Relaxed structures from a DFT study of an adatom of Ru on free-standing monolayer 2H-MoTe2

They can include metastable forms and reference structures, such as a clean host or a free molecule. Learned potentials proposed many of the starting structures, and made any amorphous part.

A slab (Mo36RuTe72, charge +2, net moment 2 μB), relaxed in r2SCAN+rVV10:
109
Lattice="21.2375 0 0 -10.6187 18.3922 0 0 0 20" pbc="T T F"
Te 3.545 2.048 7.494
Te 7.078 2.047 7.484
Te 10.619 2.048 7.473
Te 14.163 2.049 7.483
Te 17.695 2.045 7.489
Te -1.773 5.105 7.494
Te 1.776 5.102 7.492
Te 5.311 5.107 7.484
Te 8.853 5.112 7.471
Te 12.388 5.109 7.468
Te 15.925 5.107 7.486
Te -3.54 8.174 7.47
Te -0.001 8.166 7.483
Te 3.544 8.175 7.473
Te 7.083 8.173 7.473
Te 10.618 8.175 7.469
Te 14.159 8.176 7.472
Te -5.311 11.24 7.47
Te -1.769 11.241 7.473
Te 1.773 11.239 7.472
Te 5.31 11.241 7.472
Te 8.855 11.242 7.483
Te 12.385 11.24 7.486
Te -7.085 14.307 7.493
Te -3.548 14.31 7.484
Te 0 14.309 7.472
Te 3.551 14.312 7.482
Te 7.089 14.303 7.495
Te 10.618 14.303 7.49
Te -5.313 17.38 7.491
Te -1.768 17.375 7.472
Te 1.771 17.372 7.471
Te 5.312 17.38 7.496
Te -0.001 2.038 7.552
Te -8.855 17.374 7.553
Te 8.857 17.377 7.552
Mo 3.566 0.03 9.313
Mo 7.089 0 9.28
Mo 10.623 0.003 9.27
Mo 14.144 0.006 9.28
Mo 17.675 0.031 9.313
Mo 1.807 3.074 9.313
Mo 5.313 3.068 9.292
Mo 8.851 3.073 9.272
Mo 12.387 3.071 9.272
Mo 15.934 3.064 9.292
Mo 19.426 3.075 9.313
Mo -3.546 6.141 9.279
Mo 0.005 6.124 9.289
Mo 3.545 6.141 9.28
Mo 7.085 6.13 9.273
Mo 10.624 6.134 9.269
Mo 14.148 6.135 9.272
Mo -5.306 9.199 9.27
Mo -1.777 9.198 9.272
Mo 1.774 9.194 9.272
Mo 5.314 9.199 9.27
Mo 8.852 9.194 9.273
Mo 12.386 9.186 9.272
Mo 7.076 12.247 9.28
Mo -7.073 12.254 9.279
Mo -3.543 12.255 9.271
Mo 0.004 12.264 9.269
Mo 3.541 12.263 9.272
Mo 10.619 12.267 9.292
Mo -5.315 15.336 9.289
Mo -1.769 15.334 9.272
Mo 1.77 15.329 9.272
Mo 5.318 15.332 9.289
Mo 8.863 15.294 9.313
Mo 12.375 15.286 9.313
Mo 0.002 0.002 9.354
Te 7.097 2.047 11.077
Te 10.619 2.047 11.069
Te 14.144 2.05 11.077
Te -0.002 2.141 11.1
Te 3.568 2.061 11.116
Te 17.672 2.059 11.12
Te -1.787 5.144 11.09
Te 1.79 5.142 11.093
Te 5.321 5.123 11.078
Te 8.856 5.114 11.07
Te 12.385 5.111 11.072
Te 15.916 5.123 11.075
Te -3.543 8.185 11.075
Te -0.001 8.184 11.071
Te 3.546 8.186 11.073
Te 7.082 8.174 11.069
Te 10.618 8.171 11.072
Te 14.16 8.176 11.069
Te -5.303 11.232 11.075
Te -1.766 11.243 11.067
Te 1.77 11.24 11.068
Te 5.302 11.233 11.074
Te 8.846 11.226 11.078
Te 12.394 11.224 11.074
Te -7.058 14.275 11.091
Te -3.532 14.301 11.07
Te 0 14.306 11.068
Te 3.535 14.303 11.073
Te 7.062 14.272 11.09
Te 10.618 14.276 11.119
Te -8.766 17.322 11.099
Te 8.768 17.325 11.101
Te -5.271 17.372 11.093
Te -1.757 17.372 11.073
Te 1.76 17.368 11.075
Te 5.271 17.373 11.089
Ru 0.002 0.002 12.532

A slab (Mo36RuTe72, charge +2, net moment 4 μB), relaxed in r2SCAN+rVV10:
109
Lattice="21.2375 0 0 -10.6187 18.3922 0 0 0 20" pbc="T T F"
Te 3.535 2.041 7.492
Te 7.072 2.048 7.483
Te 10.618 2.048 7.471
Te 14.16 2.051 7.485
Te 17.694 2.053 7.493
Te -1.779 5.106 7.495
Te 1.771 5.105 7.492
Te 5.307 5.101 7.483
Te 8.843 5.108 7.47
Te 12.382 5.113 7.471
Te 15.924 5.11 7.482
Te -3.542 8.178 7.472
Te 0.004 8.167 7.482
Te 3.542 8.174 7.471
Te 7.08 8.173 7.471
Te 10.616 8.172 7.47
Te 14.152 8.173 7.473
Te -5.305 11.237 7.471
Te -1.766 11.239 7.472
Te 1.777 11.243 7.471
Te 5.317 11.24 7.471
Te 8.855 11.239 7.484
Te 12.388 11.24 7.481
Te -7.08 14.301 7.493
Te -3.539 14.311 7.481
Te 0.01 14.308 7.471
Te 3.555 14.313 7.483
Te 7.093 14.307 7.491
Te 10.628 14.299 7.49
Te -5.305 17.376 7.491
Te -1.764 17.374 7.471
Te 1.775 17.378 7.471
Te 5.318 17.382 7.491
Te -0.001 2.035 7.55
Te -8.852 17.373 7.55
Te 8.858 17.374 7.555
Mo 3.57 0.022 9.311
Mo 7.094 0.003 9.277
Mo 10.621 0.004 9.269
Mo 14.155 0.003 9.28
Mo 17.673 0.035 9.313
Mo 1.802 3.076 9.312
Mo 5.299 3.06 9.29
Mo 8.85 3.068 9.272
Mo 12.382 3.075 9.273
Mo 15.927 3.072 9.292
Mo 19.434 3.074 9.313
Mo -0.002 6.124 9.288
Mo 3.544 6.138 9.279
Mo 7.079 6.132 9.272
Mo 10.609 6.129 9.269
Mo 14.151 6.131 9.273
Mo 17.687 6.145 9.28
Mo -1.769 9.196 9.272
Mo 1.777 9.201 9.271
Mo 5.31 9.196 9.27
Mo 8.85 9.188 9.272
Mo 12.383 9.194 9.273
Mo 15.924 9.195 9.271
Mo -7.069 12.247 9.278
Mo -3.536 12.261 9.271
Mo 0.004 12.263 9.268
Mo 3.549 12.259 9.271
Mo 7.079 12.258 9.279
Mo 10.623 12.261 9.291
Mo -5.31 15.33 9.287
Mo -1.758 15.331 9.271
Mo 1.775 15.338 9.271
Mo 5.324 15.335 9.287
Mo 8.869 15.286 9.311
Mo 12.384 15.292 9.311
Mo 0.004 0 9.353
Te 7.09 2.047 11.075
Te 10.617 2.047 11.07
Te 0.001 2.137 11.103
Te 3.558 2.054 11.115
Te 14.141 2.051 11.076
Te 17.672 2.065 11.117
Te -1.792 5.146 11.09
Te 1.786 5.144 11.091
Te 5.315 5.116 11.076
Te 8.845 5.109 11.071
Te 12.378 5.115 11.071
Te 15.915 5.125 11.079
Te -3.544 8.189 11.074
Te 0.004 8.184 11.071
Te 3.545 8.184 11.073
Te 7.078 8.173 11.07
Te 10.616 8.168 11.071
Te 14.153 8.174 11.069
Te -5.297 11.23 11.073
Te -1.764 11.241 11.068
Te 1.774 11.245 11.068
Te 5.309 11.232 11.073
Te 8.846 11.224 11.075
Te 12.397 11.225 11.078
Te -7.052 14.27 11.088
Te -3.524 14.303 11.07
Te 0.01 14.305 11.068
Te 3.54 14.305 11.069
Te 7.066 14.276 11.091
Te 10.628 14.273 11.116
Te -8.763 17.322 11.102
Te 8.77 17.322 11.094
Te -5.264 17.368 11.09
Te -1.754 17.371 11.072
Te 1.764 17.375 11.073
Te 5.277 17.374 11.092
Ru 10.619 18.388 12.53

A slab (Mo36RuTe72, charge +1, net moment 3 μB), relaxed in r2SCAN+rVV10:
109
Lattice="21.2375 0 0 -10.6187 18.3922 0 0 0 20" pbc="T T F"
Te 0.008 2.037 7.502
Te 3.545 2.041 7.493
Te 7.084 2.046 7.478
Te 10.62 2.045 7.477
Te 14.157 2.039 7.492
Te 17.694 2.037 7.502
Te -1.77 5.097 7.491
Te 1.773 5.108 7.48
Te 5.313 5.109 7.481
Te 8.849 5.109 7.478
Te 12.385 5.108 7.48
Te 15.925 5.108 7.48
Te -3.543 8.172 7.481
Te 0.001 8.171 7.481
Te 3.541 8.173 7.48
Te 7.083 8.177 7.493
Te 10.613 8.176 7.493
Te 14.154 8.173 7.481
Te -5.318 11.244 7.491
Te -1.77 11.24 7.481
Te 1.779 11.244 7.49
Te 5.318 11.24 7.503
Te 8.85 11.237 7.502
Te 12.381 11.239 7.504
Te -7.077 14.314 7.504
Te -3.536 14.308 7.481
Te 0.001 14.306 7.479
Te 3.544 14.313 7.502
Te -8.839 17.374 7.501
Te -5.306 17.376 7.492
Te -1.766 17.374 7.48
Te 1.775 17.374 7.491
Te 5.307 17.373 7.499
Te 7.089 14.309 7.561
Te 10.617 14.31 7.562
Te 8.853 17.364 7.562
Mo 0.043 0.008 9.32
Mo 3.545 0.001 9.299
Mo 7.087 0.007 9.279
Mo 10.62 0.006 9.278
Mo 14.162 -0.002 9.298
Mo 17.661 0.008 9.319
Mo 1.779 3.074 9.287
Mo 5.319 3.067 9.279
Mo 8.852 3.067 9.275
Mo 12.384 3.066 9.278
Mo 15.922 3.074 9.286
Mo 19.469 3.055 9.296
Mo 0.004 6.128 9.278
Mo 3.541 6.13 9.276
Mo 7.082 6.128 9.279
Mo 10.616 6.127 9.279
Mo 14.156 6.13 9.276
Mo 17.693 6.128 9.278
Mo -1.771 9.194 9.275
Mo 1.772 9.192 9.278
Mo 5.304 9.187 9.286
Mo 8.848 9.199 9.299
Mo 12.391 9.186 9.287
Mo 15.924 9.193 9.278
Mo 7.093 12.227 9.32
Mo 10.608 12.227 9.322
Mo -3.538 12.265 9.278
Mo 0 12.264 9.277
Mo 3.547 12.266 9.296
Mo 14.153 12.266 9.297
Mo -5.294 15.331 9.287
Mo -1.767 15.329 9.276
Mo 1.76 15.329 9.285
Mo -8.819 15.357 9.32
Mo 5.286 15.357 9.319
Mo 8.851 15.328 9.361
Te 7.088 2.048 11.075
Te 10.616 2.047 11.075
Te 0.022 2.077 11.096
Te 3.555 2.057 11.082
Te 14.148 2.055 11.08
Te 17.68 2.076 11.096
Te -1.77 5.115 11.075
Te 1.775 5.119 11.078
Te 5.312 5.11 11.073
Te 8.849 5.105 11.075
Te 12.386 5.108 11.073
Te 15.922 5.119 11.078
Te -3.539 8.173 11.072
Te -0.002 8.173 11.071
Te 3.532 8.165 11.078
Te 7.074 8.161 11.082
Te 10.621 8.159 11.083
Te 14.163 8.165 11.078
Te -5.302 11.235 11.077
Te -1.769 11.236 11.071
Te 1.763 11.235 11.076
Te 5.29 11.208 11.096
Te 8.85 11.211 11.124
Te 12.409 11.207 11.097
Te -7.036 14.306 11.097
Te -3.525 14.304 11.078
Te -0.009 14.303 11.077
Te 3.502 14.306 11.095
Te 6.995 14.257 11.107
Te 10.706 14.26 11.105
Te -8.817 17.387 11.122
Te -5.287 17.377 11.083
Te -1.765 17.373 11.073
Te 1.756 17.374 11.081
Te 5.285 17.386 11.123
Te 8.852 17.469 11.103
Ru 8.849 15.329 12.523

A slab (Mo36RuTe72, charge +1, net moment 1 μB), relaxed in r2SCAN+rVV10:
109
Lattice="21.2375 0 0 -10.6187 18.3922 0 0 0 20" pbc="T T F"
Te 3.544 2.039 7.548
Te 7.082 2.045 7.531
Te 10.619 2.045 7.53
Te 14.158 2.039 7.549
Te -1.768 5.096 7.549
Te 1.773 5.108 7.535
Te 5.313 5.108 7.534
Te 8.851 5.107 7.531
Te 12.388 5.108 7.534
Te 15.928 5.108 7.534
Te -3.539 8.174 7.537
Te 0.003 8.174 7.537
Te 3.543 8.174 7.535
Te 7.086 8.174 7.547
Te 10.615 8.175 7.548
Te 14.158 8.174 7.535
Te -5.319 11.247 7.549
Te -1.768 11.242 7.537
Te 1.783 11.247 7.549
Te -3.538 14.307 7.535
Te 0.002 14.307 7.534
Te -5.311 17.375 7.548
Te -1.768 17.373 7.534
Te 1.775 17.375 7.548
Te 0.006 2.032 7.564
Te 17.695 2.032 7.564
Te 5.323 11.242 7.563
Te 8.851 11.235 7.558
Te 12.378 11.242 7.563
Te -7.086 14.315 7.564
Te 3.55 14.315 7.564
Te 7.104 14.318 7.644
Te 10.598 14.319 7.646
Te 8.851 17.345 7.646
Te -8.843 17.373 7.559
Te 5.307 17.373 7.558
Mo 7.085 0.007 9.332
Mo 10.617 0.007 9.332
Mo 1.781 3.076 9.342
Mo 5.319 3.066 9.332
Mo 8.851 3.065 9.328
Mo 12.382 3.066 9.332
Mo 15.92 3.076 9.342
Mo 0.006 6.129 9.334
Mo 3.542 6.13 9.33
Mo 7.085 6.124 9.332
Mo 10.617 6.124 9.332
Mo 14.159 6.13 9.33
Mo 17.695 6.129 9.334
Mo -1.768 9.196 9.331
Mo 1.775 9.194 9.333
Mo 5.308 9.183 9.341
Mo 12.394 9.183 9.341
Mo 15.926 9.194 9.334
Mo -3.538 12.267 9.334
Mo 0.001 12.267 9.334
Mo -5.294 15.331 9.342
Mo -1.768 15.328 9.33
Mo 1.758 15.331 9.342
Mo 0.05 0.003 9.385
Mo 3.54 0 9.357
Mo 14.162 -0.001 9.357
Mo 17.651 0.003 9.384
Mo 19.469 3.055 9.356
Mo 8.85 9.198 9.356
Mo 7.103 12.22 9.384
Mo 10.598 12.219 9.384
Mo 3.55 12.267 9.356
Mo 14.151 12.267 9.356
Mo -8.821 15.368 9.384
Mo 5.286 15.368 9.384
Mo 8.849 15.326 9.47
Te 7.087 2.047 11.129
Te 10.614 2.047 11.129
Te 3.556 2.058 11.137
Te 14.145 2.058 11.136
Te -1.768 5.118 11.132
Te 1.778 5.121 11.134
Te 5.313 5.108 11.126
Te 8.851 5.102 11.129
Te 12.388 5.108 11.126
Te 15.924 5.121 11.134
Te -3.537 8.175 11.127
Te 0.001 8.175 11.127
Te 3.534 8.164 11.133
Te 7.076 8.155 11.136
Te 10.625 8.155 11.136
Te 14.167 8.164 11.133
Te -5.3 11.236 11.133
Te -1.768 11.239 11.127
Te 1.764 11.236 11.133
Te -3.525 14.305 11.134
Te -0.011 14.305 11.134
Te -5.288 17.376 11.137
Te -1.768 17.373 11.126
Te 1.752 17.376 11.137
Te 0.027 2.082 11.155
Te 17.675 2.082 11.155
Te 5.291 11.2 11.154
Te 8.85 11.202 11.191
Te 12.41 11.2 11.154
Te 6.957 14.233 11.207
Te 10.741 14.235 11.203
Te -7.032 14.308 11.154
Te 3.497 14.308 11.154
Te -8.815 17.39 11.192
Te 5.279 17.389 11.192
Te 8.851 17.512 11.204
Ru 8.85 15.327 12.47

A slab (Mo36RuTe72, net moment 2 μB), relaxed in r2SCAN+rVV10:
109
Lattice="21.2375 0 0 -10.6187 18.3922 0 0 0 20" pbc="T T F"
Te 3.536 2.042 7.625
Te 7.071 2.047 7.599
Te 10.62 2.045 7.582
Te 14.169 2.047 7.6
Te 17.705 2.041 7.625
Te -1.766 5.091 7.621
Te 1.77 5.091 7.621
Te 5.308 5.101 7.599
Te 8.85 5.11 7.579
Te 12.39 5.11 7.579
Te 15.932 5.101 7.599
Te -3.537 8.174 7.581
Te 0.001 8.161 7.597
Te 3.54 8.174 7.581
Te 7.082 8.175 7.582
Te 10.62 8.175 7.579
Te 14.159 8.175 7.583
Te -5.309 11.242 7.581
Te -1.769 11.24 7.583
Te 1.772 11.24 7.583
Te 5.312 11.242 7.581
Te 8.857 11.247 7.6
Te 12.383 11.247 7.599
Te -7.093 14.317 7.621
Te -3.551 14.313 7.597
Te 0.001 14.307 7.583
Te 3.554 14.313 7.597
Te 7.096 14.317 7.62
Te 10.62 14.312 7.625
Te -5.325 17.379 7.621
Te -1.77 17.371 7.581
Te 1.773 17.371 7.581
Te 5.328 17.379 7.62
Te 0.002 1.99 7.744
Te -8.895 17.399 7.744
Te 8.898 17.398 7.745
Mo 3.572 0.04 9.448
Mo 7.097 0.001 9.389
Mo 10.62 -0.002 9.375
Mo 14.143 0 9.389
Mo 17.666 0.04 9.448
Mo 1.821 3.075 9.448
Mo 5.308 3.064 9.411
Mo 8.853 3.071 9.379
Mo 12.386 3.071 9.379
Mo 15.933 3.065 9.411
Mo 19.419 3.074 9.449
Mo -3.546 6.147 9.389
Mo 0.002 6.129 9.41
Mo 3.549 6.147 9.389
Mo 7.086 6.132 9.379
Mo 10.62 6.132 9.374
Mo 14.154 6.131 9.379
Mo -5.305 9.199 9.375
Mo -1.771 9.198 9.38
Mo 1.774 9.198 9.38
Mo 5.309 9.199 9.375
Mo 8.853 9.191 9.379
Mo 12.387 9.192 9.379
Mo -7.069 12.248 9.389
Mo 7.071 12.248 9.389
Mo -3.539 12.26 9.38
Mo 0.002 12.263 9.376
Mo 3.542 12.259 9.38
Mo 10.621 12.266 9.411
Mo -5.31 15.329 9.41
Mo -1.766 15.329 9.38
Mo 1.769 15.33 9.38
Mo 5.314 15.329 9.409
Mo 8.868 15.279 9.448
Mo 12.371 15.28 9.448
Mo 0.002 0.001 9.597
Te 7.099 2.047 11.184
Te 10.62 2.044 11.17
Te 14.141 2.047 11.183
Te 5.323 5.124 11.184
Te 8.855 5.113 11.173
Te 12.385 5.113 11.173
Te 15.918 5.124 11.184
Te -1.795 5.155 11.207
Te 1.798 5.156 11.207
Te -3.543 8.19 11.179
Te 0.001 8.19 11.182
Te 3.546 8.19 11.179
Te 7.08 8.175 11.17
Te 10.62 8.169 11.173
Te 14.16 8.175 11.17
Te -5.298 11.229 11.179
Te -1.766 11.242 11.173
Te 1.769 11.242 11.173
Te 5.301 11.229 11.179
Te 8.844 11.223 11.183
Te 12.397 11.223 11.184
Te -7.052 14.26 11.207
Te -3.525 14.299 11.182
Te 0.001 14.303 11.173
Te 3.528 14.299 11.181
Te 7.055 14.26 11.207
Te -5.255 17.372 11.207
Te -1.754 17.368 11.179
Te 1.757 17.368 11.179
Te 5.258 17.372 11.207
Te 3.569 2.061 11.252
Te 17.671 2.06 11.252
Te 0.002 2.262 11.347
Te 10.62 14.273 11.253
Te -8.659 17.262 11.348
Te 8.661 17.262 11.347
Ru 0 0 12.421

A slab (Mo36RuTe72, charge +1, net moment 3 μB), relaxed in HSE06:
109
Lattice="21.0747 0 0 -10.5374 18.2512 0 0 0 20" pbc="T T F"
Te 7.027 2.029 7.441
Te 10.536 2.029 7.441
Te 1.759 5.07 7.443
Te 5.271 5.068 7.443
Te 8.781 5.068 7.441
Te 12.292 5.069 7.444
Te 15.804 5.07 7.443
Te -3.513 8.111 7.444
Te 0.001 8.111 7.444
Te 3.513 8.11 7.443
Te 14.049 8.11 7.443
Te -1.756 11.155 7.444
Te -3.511 14.197 7.443
Te -0.001 14.197 7.443
Te -1.756 17.24 7.444
Te 0.006 2.025 7.461
Te 3.516 2.026 7.454
Te 14.047 2.026 7.454
Te 17.557 2.025 7.461
Te -1.756 5.061 7.453
Te 7.028 8.11 7.454
Te 10.534 8.11 7.454
Te 5.274 11.15 7.461
Te 8.781 11.147 7.46
Te 12.288 11.15 7.461
Te -5.276 11.158 7.453
Te 1.764 11.158 7.453
Te -7.024 14.202 7.461
Te 3.512 14.202 7.461
Te 7.028 14.198 7.513
Te 10.535 14.197 7.513
Te -8.775 17.241 7.46
Te -5.269 17.241 7.454
Te 1.757 17.241 7.454
Te 5.263 17.241 7.46
Te 8.781 17.234 7.513
Mo 7.029 0.005 9.234
Mo 10.535 0.005 9.234
Mo 5.275 3.042 9.234
Mo 8.782 3.042 9.231
Mo 12.288 3.042 9.234
Mo 19.319 3.033 9.248
Mo 1.763 3.051 9.24
Mo 15.8 3.051 9.24
Mo 0.004 6.083 9.234
Mo 3.514 6.083 9.232
Mo 7.028 6.079 9.234
Mo 10.535 6.079 9.234
Mo 14.049 6.083 9.232
Mo 17.559 6.083 9.234
Mo -1.756 9.125 9.231
Mo 1.759 9.123 9.234
Mo 5.264 9.116 9.24
Mo 12.298 9.116 9.24
Mo 15.803 9.123 9.234
Mo -3.511 12.171 9.234
Mo -0.001 12.171 9.234
Mo 3.52 12.172 9.248
Mo 14.042 12.172 9.248
Mo -5.257 15.21 9.24
Mo -1.756 15.21 9.232
Mo 1.746 15.21 9.24
Mo 0.035 0.01 9.268
Mo 3.513 0 9.25
Mo 14.05 0 9.251
Mo 17.528 0.01 9.269
Mo 8.781 9.125 9.251
Mo 7.034 12.133 9.268
Mo 10.529 12.132 9.268
Mo -8.754 15.235 9.268
Mo 5.243 15.235 9.269
Mo 8.781 15.21 9.303
Te 3.524 2.039 11.028
Te 7.03 2.031 11.023
Te 10.533 2.031 11.023
Te 14.039 2.039 11.028
Te 0.019 2.059 11.041
Te 17.545 2.059 11.041
Te -1.756 5.076 11.023
Te 1.761 5.079 11.026
Te 5.271 5.069 11.021
Te 8.781 5.065 11.023
Te 12.292 5.069 11.021
Te 15.802 5.08 11.026
Te -3.511 8.112 11.02
Te -0.001 8.112 11.02
Te 3.506 8.103 11.026
Te 7.021 8.097 11.028
Te 10.542 8.097 11.028
Te 14.056 8.103 11.026
Te 5.251 11.123 11.041
Te 12.312 11.123 11.04
Te -5.263 11.15 11.023
Te -1.756 11.152 11.02
Te 1.751 11.15 11.023
Te -6.989 14.196 11.041
Te -3.501 14.194 11.026
Te -0.01 14.194 11.026
Te 3.477 14.195 11.041
Te 6.95 14.152 11.035
Te 10.613 14.152 11.034
Te -5.253 17.241 11.028
Te -1.756 17.239 11.021
Te 1.741 17.241 11.028
Te 8.782 17.324 11.036
Te 8.781 11.124 11.062
Te -8.755 17.252 11.062
Te 5.243 17.252 11.062
Ru 8.783 15.207 12.559

A slab (Mo36RuTe72, charge +1, net moment 1 μB), relaxed in HSE06:
109
Lattice="21.0747 0 0 -10.5374 18.2512 0 0 0 20" pbc="T T F"
Te 0.005 2.018 7.536
Te 3.515 2.024 7.522
Te 7.026 2.029 7.506
Te 10.536 2.029 7.505
Te 14.047 2.025 7.522
Te 17.557 2.019 7.536
Te -1.756 5.057 7.523
Te 1.758 5.07 7.509
Te 5.271 5.069 7.508
Te 8.781 5.069 7.506
Te 12.291 5.069 7.509
Te 15.804 5.07 7.508
Te -3.514 8.111 7.511
Te 0.001 8.111 7.51
Te 3.513 8.111 7.509
Te 7.029 8.112 7.523
Te 10.532 8.112 7.522
Te 14.048 8.111 7.509
Te 8.781 11.149 7.535
Te -5.28 11.16 7.522
Te -1.757 11.155 7.511
Te 1.767 11.16 7.523
Te 5.279 11.155 7.536
Te 12.282 11.155 7.536
Te -7.031 14.205 7.536
Te -3.512 14.197 7.509
Te -0.001 14.197 7.508
Te 3.518 14.205 7.536
Te -8.777 17.24 7.534
Te -5.271 17.242 7.522
Te -1.756 17.24 7.509
Te 1.758 17.242 7.522
Te 5.264 17.24 7.534
Te 7.044 14.207 7.617
Te 10.518 14.207 7.616
Te 8.781 17.216 7.617
Mo 3.513 0 9.323
Mo 7.028 0.006 9.299
Mo 10.533 0.007 9.299
Mo 14.05 0 9.323
Mo 5.276 3.043 9.299
Mo 8.781 3.042 9.295
Mo 12.286 3.043 9.299
Mo 19.318 3.031 9.322
Mo 1.764 3.053 9.309
Mo 15.797 3.054 9.309
Mo 0.004 6.083 9.3
Mo 3.513 6.083 9.297
Mo 7.027 6.078 9.299
Mo 10.534 6.078 9.299
Mo 14.049 6.084 9.297
Mo 17.558 6.082 9.3
Mo -1.756 9.126 9.297
Mo 1.759 9.123 9.3
Mo 5.263 9.114 9.309
Mo 8.781 9.126 9.323
Mo 12.298 9.113 9.309
Mo 15.802 9.124 9.3
Mo -3.512 12.172 9.3
Mo -0.001 12.172 9.3
Mo 3.522 12.173 9.322
Mo 14.041 12.173 9.322
Mo -5.255 15.212 9.308
Mo -1.756 15.21 9.297
Mo 1.742 15.211 9.308
Mo 0.046 0.008 9.351
Mo 17.516 0.008 9.351
Mo 7.04 12.124 9.351
Mo 10.52 12.125 9.35
Mo -8.752 15.246 9.35
Mo 5.238 15.246 9.35
Mo 8.781 15.21 9.435
Te 3.526 2.043 11.096
Te 7.031 2.032 11.088
Te 10.531 2.032 11.089
Te 14.035 2.043 11.096
Te 0.024 2.067 11.115
Te 17.538 2.067 11.114
Te -1.756 5.079 11.091
Te 1.762 5.082 11.093
Te 5.27 5.069 11.087
Te 8.781 5.064 11.088
Te 12.292 5.069 11.086
Te 15.8 5.082 11.094
Te -3.511 8.113 11.086
Te -0.002 8.113 11.087
Te 3.504 8.101 11.093
Te 7.019 8.093 11.096
Te 10.543 8.093 11.096
Te 14.057 8.101 11.093
Te -5.261 11.15 11.092
Te 1.748 11.149 11.091
Te 5.246 11.114 11.115
Te 8.781 11.115 11.148
Te 12.315 11.114 11.114
Te -1.757 11.152 11.086
Te 6.909 14.13 11.148
Te 10.653 14.129 11.149
Te -6.98 14.197 11.114
Te -3.499 14.194 11.093
Te -0.014 14.194 11.093
Te 3.466 14.197 11.114
Te -5.249 17.243 11.096
Te -1.756 17.239 11.086
Te 1.736 17.242 11.095
Te -8.747 17.257 11.148
Te 5.235 17.257 11.148
Te 8.781 17.371 11.149
Ru 8.78 15.209 12.495

A slab (Mo36RuTe72, net moment 2 μB), relaxed in HSE06:
109
Lattice="21.0747 0 0 -10.5374 18.2512 0 0 0 20" pbc="T T F"
Te 3.507 2.025 7.603
Te 7.017 2.03 7.578
Te 10.537 2.029 7.562
Te 14.058 2.03 7.579
Te 17.566 2.025 7.604
Te -1.756 5.052 7.598
Te 1.755 5.052 7.597
Te 5.267 5.062 7.578
Te 8.781 5.07 7.559
Te 12.294 5.07 7.559
Te 15.808 5.062 7.578
Te -3.511 8.111 7.559
Te 0 8.097 7.576
Te 3.511 8.111 7.56
Te 7.026 8.111 7.562
Te 10.538 8.112 7.559
Te 14.049 8.111 7.562
Te -5.269 11.155 7.559
Te -1.757 11.153 7.562
Te 1.757 11.153 7.562
Te 5.269 11.154 7.559
Te 8.787 11.159 7.579
Te 12.287 11.159 7.578
Te -7.04 14.205 7.598
Te -3.526 14.203 7.576
Te 0 14.196 7.562
Te 3.525 14.203 7.576
Te 7.039 14.204 7.598
Te 10.537 14.201 7.604
Te -5.285 17.245 7.597
Te -1.758 17.237 7.559
Te 1.757 17.237 7.559
Te 5.284 17.245 7.598
Te -0.001 1.972 7.723
Te -8.831 17.265 7.723
Te 8.828 17.265 7.724
Mo 10.538 6.084 9.346
Mo -5.265 9.128 9.347
Mo 5.266 9.127 9.347
Mo 0 12.168 9.347
Mo 0 18.248 9.347
Mo 3.547 0.037 9.418
Mo 17.527 0.038 9.419
Mo 5.266 3.04 9.381
Mo 8.784 3.046 9.35
Mo 12.29 3.047 9.351
Mo 15.808 3.041 9.382
Mo 1.806 3.053 9.418
Mo 19.268 3.052 9.419
Mo -3.52 6.1 9.36
Mo 0 6.08 9.38
Mo 3.519 6.099 9.36
Mo 7.03 6.084 9.35
Mo 14.044 6.084 9.351
Mo -1.759 9.126 9.351
Mo 1.759 9.127 9.351
Mo 8.784 9.12 9.351
Mo 12.291 9.121 9.351
Mo -7.014 12.153 9.36
Mo -3.513 12.165 9.351
Mo 3.513 12.164 9.351
Mo 7.014 12.153 9.36
Mo 10.537 12.17 9.381
Mo -5.273 15.212 9.38
Mo -1.754 15.211 9.351
Mo 1.753 15.212 9.351
Mo 5.272 15.211 9.38
Mo 8.796 15.16 9.419
Mo 12.277 15.161 9.419
Mo -3.495 18.249 9.36
Mo 3.494 18.249 9.36
Mo -0.001 0 9.578
Te 7.043 2.03 11.147
Te 10.537 2.027 11.134
Te 14.031 2.03 11.147
Te 5.28 5.084 11.147
Te 8.786 5.072 11.137
Te 12.289 5.073 11.138
Te 15.795 5.085 11.148
Te -3.517 8.126 11.144
Te 0 8.125 11.145
Te 3.517 8.126 11.143
Te 7.024 8.112 11.134
Te 10.538 8.106 11.138
Te 14.051 8.112 11.134
Te -5.258 11.143 11.144
Te 5.258 11.142 11.144
Te 8.774 11.136 11.147
Te 12.301 11.137 11.147
Te -1.754 11.155 11.137
Te 1.754 11.155 11.137
Te -3.501 14.189 11.145
Te 0 14.193 11.137
Te 3.5 14.188 11.144
Te -1.742 17.234 11.143
Te 1.741 17.234 11.144
Te 3.541 2.044 11.213
Te 17.533 2.045 11.214
Te -1.783 5.115 11.171
Te 1.783 5.115 11.171
Te 6.999 14.149 11.171
Te -7 14.15 11.171
Te 10.537 14.162 11.214
Te -5.217 17.238 11.171
Te 5.216 17.238 11.171
Te 0 2.237 11.296
Te -8.6 17.133 11.297
Te 8.599 17.132 11.296
Ru -0.001 0 12.441
